Relaxed surfaces of AgZn2InSe4 (I-42m)

Miller indices refer to the conventional cell with roughly a = 5.9 Å, c = 11.8 Å. A slab's termination, or an adsorbate's site, needn't be the most stable one. Unless it was free, the lattice is the bulk crystal's, which may come from another functional.

A (101) slab with O added as an adsorbate (4 Ag, 4 In, 1 O, 16 Se and 8 Zn atoms), relaxed in r2SCAN with the first 21 atoms held:
33
Lattice="5.8629 0 0 0 13.1378 0 0 0 24.8934" pbc="T T F"
Se 4.269 4.676 6.492
Se 1.615 10.885 6.457
Ag 0.018 12.699 6.828
Zn 3.145 3.145 7.782
Se 1.613 7.257 7.838
Zn 0.397 9.305 7.826
Se 4.215 0.889 8.048
In 5.75 5.398 8.409
In 2.867 11.825 8.535
Se 1.251 3.241 9.196
Se 4.334 9.746 9.186
Zn 5.814 1.271 9.927
Zn 2.894 7.766 9.861
Se 4.452 6.04 10.598
Se 1.414 12.554 10.584
Ag 2.861 4.026 11.108
Ag 5.792 10.448 11.286
Se 4.345 1.92 11.81
Se 1.52 8.434 11.796
Zn 2.883 0.065 12.467
Zn 5.826 6.708 12.533
Se 1.272 4.669 13.097
Se 4.217 11.251 13.206
In 5.736 2.576 13.901
In 2.855 9.063 13.992
Se 1.368 0.49 14.382
Se 4.747 7.377 14.602
Zn 0.26 11.359 14.612
O 1.848 5.079 14.723
Zn 3.691 5.315 15.036
Ag 2.995 1.924 15.582
Se 1.448 9.892 15.922
Se 4.811 3.495 16.13

A (101) slab with O added as an adsorbate (4 Ag, 4 In, 1 O, 16 Se and 8 Zn atoms), relaxed in r2SCAN with the first 21 atoms held:
33
Lattice="5.8629 0 0 0 13.1378 0 0 0 24.8934" pbc="T T F"
Se 4.269 4.676 6.492
Se 1.615 10.885 6.457
Ag 0.018 12.699 6.828
Zn 3.145 3.145 7.782
Se 1.613 7.257 7.838
Zn 0.397 9.305 7.826
Se 4.215 0.889 8.048
In 5.75 5.398 8.409
In 2.867 11.825 8.535
Se 1.251 3.241 9.196
Se 4.334 9.746 9.186
Zn 5.814 1.271 9.927
Zn 2.894 7.766 9.861
Se 4.452 6.04 10.598
Se 1.414 12.554 10.584
Ag 2.861 4.026 11.108
Ag 5.792 10.448 11.286
Se 4.345 1.92 11.81
Se 1.52 8.434 11.796
Zn 2.883 0.065 12.467
Zn 5.826 6.708 12.533
Se 1.323 4.695 13.151
Se 4.171 11.217 13.218
O 4.04 6.735 13.579
In 3.301 8.71 13.823
In 5.773 2.649 13.851
Zn 3.38 5.15 14.292
Zn 0.376 11.345 14.321
Se 1.329 0.474 14.382
Se 5.66 8.052 15.116
Ag 2.963 1.892 15.562
Se 1.482 9.696 15.621
Se 4.527 3.75 15.866

A (101) slab with O added as an adsorbate (4 Ag, 4 In, 1 O, 16 Se and 8 Zn atoms), relaxed in r2SCAN with the first 21 atoms held:
33
Lattice="5.8629 0 0 0 13.1378 0 0 0 24.8934" pbc="T T F"
Se 4.269 4.676 6.492
Se 1.615 10.885 6.457
Ag 0.018 12.699 6.828
Zn 3.145 3.145 7.782
Se 1.613 7.257 7.838
Zn 0.397 9.305 7.826
Se 4.215 0.889 8.048
In 5.75 5.398 8.409
In 2.867 11.825 8.535
Se 1.251 3.241 9.196
Se 4.334 9.746 9.186
Zn 5.814 1.271 9.927
Zn 2.894 7.766 9.861
Se 4.452 6.04 10.598
Se 1.414 12.554 10.584
Ag 2.861 4.026 11.108
Ag 5.792 10.448 11.286
Se 4.345 1.92 11.81
Se 1.52 8.434 11.796
Zn 2.883 0.065 12.467
Zn 5.826 6.708 12.533
Se 1.416 4.743 13.184
Se 4.102 11.218 13.168
In 5.782 2.715 13.846
O 4.453 6.478 13.83
In 2.527 9.26 14.125
Se 1.274 0.526 14.326
Zn 3.293 5.075 14.609
Zn 0.031 11.549 14.667
Se 3.992 7.481 15.313
Ag 2.943 1.814 15.594
Se 4.58 3.594 15.983
Se 1.084 10.056 16.041

A (101) slab with O added as an adsorbate (4 Ag, 4 In, 1 O, 16 Se and 8 Zn atoms), relaxed in r2SCAN with the first 21 atoms held:
33
Lattice="5.8629 0 0 0 13.1378 0 0 0 24.8934" pbc="T T F"
Se 4.269 4.676 6.492
Se 1.615 10.885 6.457
Ag 0.018 12.699 6.828
Zn 3.145 3.145 7.782
Se 1.613 7.257 7.838
Zn 0.397 9.305 7.826
Se 4.215 0.889 8.048
In 5.75 5.398 8.409
In 2.867 11.825 8.535
Se 1.251 3.241 9.196
Se 4.334 9.746 9.186
Zn 5.814 1.271 9.927
Zn 2.894 7.766 9.861
Se 4.452 6.04 10.598
Se 1.414 12.554 10.584
Ag 2.861 4.026 11.108
Ag 5.792 10.448 11.286
Se 4.345 1.92 11.81
Se 1.52 8.434 11.796
Zn 2.883 0.065 12.467
Zn 5.826 6.708 12.533
Se 1.378 4.729 13.208
Se 4.197 11.235 13.187
In 0.05 2.542 13.773
In 2.828 9.092 13.981
Se 1.413 0.407 14.389
Se 4.533 7.208 14.547
Zn 0.231 11.36 14.599
Zn 3.198 5.237 14.706
O 5.408 2.867 15.744
Se 1.313 9.781 15.881
Ag 2.26 2.129 16.015
Se 4.031 3.782 16.485

A (101) slab with O added as an adsorbate (4 Ag, 4 In, 1 O, 16 Se and 8 Zn atoms), relaxed in r2SCAN with the first 21 atoms held:
33
Lattice="5.8629 0 0 0 13.1378 0 0 0 24.8934" pbc="T T F"
Se 4.269 4.676 6.492
Se 1.615 10.885 6.457
Ag 0.018 12.699 6.828
Zn 3.145 3.145 7.782
Se 1.613 7.257 7.838
Zn 0.397 9.305 7.826
Se 4.215 0.889 8.048
In 5.75 5.398 8.409
In 2.867 11.825 8.535
Se 1.251 3.241 9.196
Se 4.334 9.746 9.186
Zn 5.814 1.271 9.927
Zn 2.894 7.766 9.861
Se 4.452 6.04 10.598
Se 1.414 12.554 10.584
Ag 2.861 4.026 11.108
Ag 5.792 10.448 11.286
Se 4.345 1.92 11.81
Se 1.52 8.434 11.796
Zn 2.883 0.065 12.467
Zn 5.826 6.708 12.533
Se 1.363 4.735 13.209
Se 4.268 11.246 13.206
In 5.735 2.692 13.87
In 2.876 9.12 13.96
Se 1.362 0.641 14.296
Zn 3.271 5.001 14.645
Se 4.479 7.122 14.571
Zn 0.252 11.676 14.627
Se 4.308 3.239 15.923
Ag 3.41 0.784 15.952
Se 1.868 10.536 16.057
O 3.157 11.676 16.262

A (101) slab with S added as an adsorbate (4 Ag, 4 In, 1 S, 16 Se and 8 Zn atoms), relaxed in r2SCAN with the first 21 atoms held:
33
Lattice="5.8629 0 0 0 13.1378 0 0 0 24.8934" pbc="T T F"
Se 4.269 4.676 6.492
Se 1.615 10.885 6.457
Ag 0.018 12.699 6.828
Zn 3.145 3.145 7.782
Se 1.613 7.257 7.838
Zn 0.397 9.305 7.826
Se 4.215 0.889 8.048
In 5.75 5.398 8.409
In 2.867 11.825 8.535
Se 1.251 3.241 9.196
Se 4.334 9.746 9.186
Zn 5.814 1.271 9.927
Zn 2.894 7.766 9.861
Se 4.452 6.04 10.598
Se 1.414 12.554 10.584
Ag 2.861 4.026 11.108
Ag 5.792 10.448 11.286
Se 4.345 1.92 11.81
Se 1.52 8.434 11.796
Zn 2.883 0.065 12.467
Zn 5.826 6.708 12.533
Se 4.315 11.29 13.122
Se 1.359 4.743 13.187
In 5.766 2.677 13.884
In 2.952 9.203 13.864
Se 1.287 0.561 14.375
Zn 3.265 5.097 14.59
Se 4.492 7.199 14.553
Zn 5.615 11.886 15.109
Ag 3.419 0.963 15.919
Se 4.322 3.382 15.889
Se 1.984 10.47 16.039
S 3.777 11.757 16.667

A (101) slab with S added as an adsorbate (4 Ag, 4 In, 1 S, 16 Se and 8 Zn atoms), relaxed in r2SCAN with the first 21 atoms held:
33
Lattice="5.8629 0 0 0 13.1378 0 0 0 24.8934" pbc="T T F"
Se 4.269 4.676 6.492
Se 1.615 10.885 6.457
Ag 0.018 12.699 6.828
Zn 3.145 3.145 7.782
Se 1.613 7.257 7.838
Zn 0.397 9.305 7.826
Se 4.215 0.889 8.048
In 5.75 5.398 8.409
In 2.867 11.825 8.535
Se 1.251 3.241 9.196
Se 4.334 9.746 9.186
Zn 5.814 1.271 9.927
Zn 2.894 7.766 9.861
Se 4.452 6.04 10.598
Se 1.414 12.554 10.584
Ag 2.861 4.026 11.108
Ag 5.792 10.448 11.286
Se 4.345 1.92 11.81
Se 1.52 8.434 11.796
Zn 2.883 0.065 12.467
Zn 5.826 6.708 12.533
Se 4.146 11.241 13.119
Se 1.423 4.72 13.216
In 5.798 2.656 13.861
In 2.833 9.061 13.995
Se 1.27 0.438 14.356
Se 4.591 7.2 14.544
Zn 3.365 5.157 14.566
Zn 5.623 11.707 14.918
Ag 2.924 1.767 15.597
Se 4.545 3.562 15.949
Se 2.131 9.818 16.36
S 5.814 10.257 16.535

A (101) slab with S added as an adsorbate (4 Ag, 4 In, 1 S, 16 Se and 8 Zn atoms), relaxed in r2SCAN with the first 21 atoms held:
33
Lattice="5.8629 0 0 0 13.1378 0 0 0 24.8934" pbc="T T F"
Se 4.269 4.676 6.492
Se 1.615 10.885 6.457
Ag 0.018 12.699 6.828
Zn 3.145 3.145 7.782
Se 1.613 7.257 7.838
Zn 0.397 9.305 7.826
Se 4.215 0.889 8.048
In 5.75 5.398 8.409
In 2.867 11.825 8.535
Se 1.251 3.241 9.196
Se 4.334 9.746 9.186
Zn 5.814 1.271 9.927
Zn 2.894 7.766 9.861
Se 4.452 6.04 10.598
Se 1.414 12.554 10.584
Ag 2.861 4.026 11.108
Ag 5.792 10.448 11.286
Se 4.345 1.92 11.81
Se 1.52 8.434 11.796
Zn 2.883 0.065 12.467
Zn 5.826 6.708 12.533
Se 1.369 4.71 13.21
Se 4.227 11.277 13.21
In 0.045 2.521 13.759
In 2.84 9.123 13.989
Se 1.545 0.567 14.525
Zn 3.305 5.226 14.527
Se 4.553 7.221 14.576
Zn 0.315 11.543 14.574
Se 4.242 3.271 15.705
Se 1.279 9.856 15.829
Ag 1.787 2.604 16.412
S 5.8 3.94 17.147

A (101) slab with S added as an adsorbate (4 Ag, 4 In, 1 S, 16 Se and 8 Zn atoms), relaxed in r2SCAN with the first 21 atoms held:
33
Lattice="5.8629 0 0 0 13.1378 0 0 0 24.8934" pbc="T T F"
Se 4.269 4.676 6.492
Se 1.615 10.885 6.457
Ag 0.018 12.699 6.828
Zn 3.145 3.145 7.782
Se 1.613 7.257 7.838
Zn 0.397 9.305 7.826
Se 4.215 0.889 8.048
In 5.75 5.398 8.409
In 2.867 11.825 8.535
Se 1.251 3.241 9.196
Se 4.334 9.746 9.186
Zn 5.814 1.271 9.927
Zn 2.894 7.766 9.861
Se 4.452 6.04 10.598
Se 1.414 12.554 10.584
Ag 2.861 4.026 11.108
Ag 5.792 10.448 11.286
Se 4.345 1.92 11.81
Se 1.52 8.434 11.796
Zn 2.883 0.065 12.467
Zn 5.826 6.708 12.533
Se 1.34 4.729 13.023
Se 4.241 11.271 13.221
In 0.006 2.638 13.805
In 2.866 9.101 13.99
Se 1.521 0.568 14.44
Se 4.377 7.066 14.598
Zn 0.329 11.481 14.577
Zn 2.629 5.435 14.927
Se 1.294 9.811 15.837
Ag 2.819 2.233 15.962
Se 5.314 3.69 16.167
S 1.636 4.253 16.7

A (101) slab with S added as an adsorbate (4 Ag, 4 In, 1 S, 16 Se and 8 Zn atoms), relaxed in r2SCAN with the first 21 atoms held:
33
Lattice="5.8629 0 0 0 13.1378 0 0 0 24.8934" pbc="T T F"
Se 4.269 4.676 6.492
Se 1.615 10.885 6.457
Ag 0.018 12.699 6.828
Zn 3.145 3.145 7.782
Se 1.613 7.257 7.838
Zn 0.397 9.305 7.826
Se 4.215 0.889 8.048
In 5.75 5.398 8.409
In 2.867 11.825 8.535
Se 1.251 3.241 9.196
Se 4.334 9.746 9.186
Zn 5.814 1.271 9.927
Zn 2.894 7.766 9.861
Se 4.452 6.04 10.598
Se 1.414 12.554 10.584
Ag 2.861 4.026 11.108
Ag 5.792 10.448 11.286
Se 4.345 1.92 11.81
Se 1.52 8.434 11.796
Zn 2.883 0.065 12.467
Zn 5.826 6.708 12.533
Se 4.158 11.248 13.122
Se 1.418 4.718 13.214
In 5.803 2.647 13.862
In 2.844 9.072 13.988
Se 1.273 0.433 14.358
Se 4.581 7.195 14.541
Zn 3.355 5.15 14.567
Zn 5.601 11.717 14.951
Ag 2.919 1.755 15.62
Se 4.543 3.558 15.944
S 2.245 9.906 16.221
Se 0.073 10.185 16.635

A (101) slab (4 Ag, 4 In, 16 Se and 8 Zn atoms), relaxed in r2SCAN with the first 21 atoms held:
32
Lattice="5.8629 0 0 0 13.1378 0 0 0 24.8934" pbc="T T F"
Se 4.269 4.676 6.492
Se 1.615 10.885 6.457
Ag 0.018 12.699 6.828
Zn 3.145 3.145 7.782
Se 1.613 7.257 7.838
Zn 0.397 9.305 7.826
Se 4.215 0.889 8.048
In 5.75 5.398 8.409
In 2.867 11.825 8.535
Se 1.251 3.241 9.196
Se 4.334 9.746 9.186
Zn 5.814 1.271 9.927
Zn 2.894 7.766 9.861
Se 4.452 6.04 10.598
Se 1.414 12.554 10.584
Ag 2.861 4.026 11.108
Ag 5.792 10.448 11.286
Se 4.345 1.92 11.81
Se 1.52 8.434 11.796
Zn 2.883 0.065 12.467
Zn 5.826 6.708 12.533
Se 1.402 4.724 13.209
Se 4.18 11.232 13.198
In 5.796 2.647 13.859
In 2.821 9.072 13.986
Se 1.284 0.446 14.346
Zn 3.326 5.164 14.571
Se 4.544 7.211 14.557
Zn 0.216 11.325 14.605
Ag 2.955 1.765 15.572
Se 4.546 3.584 15.939
Se 1.34 9.8 15.902
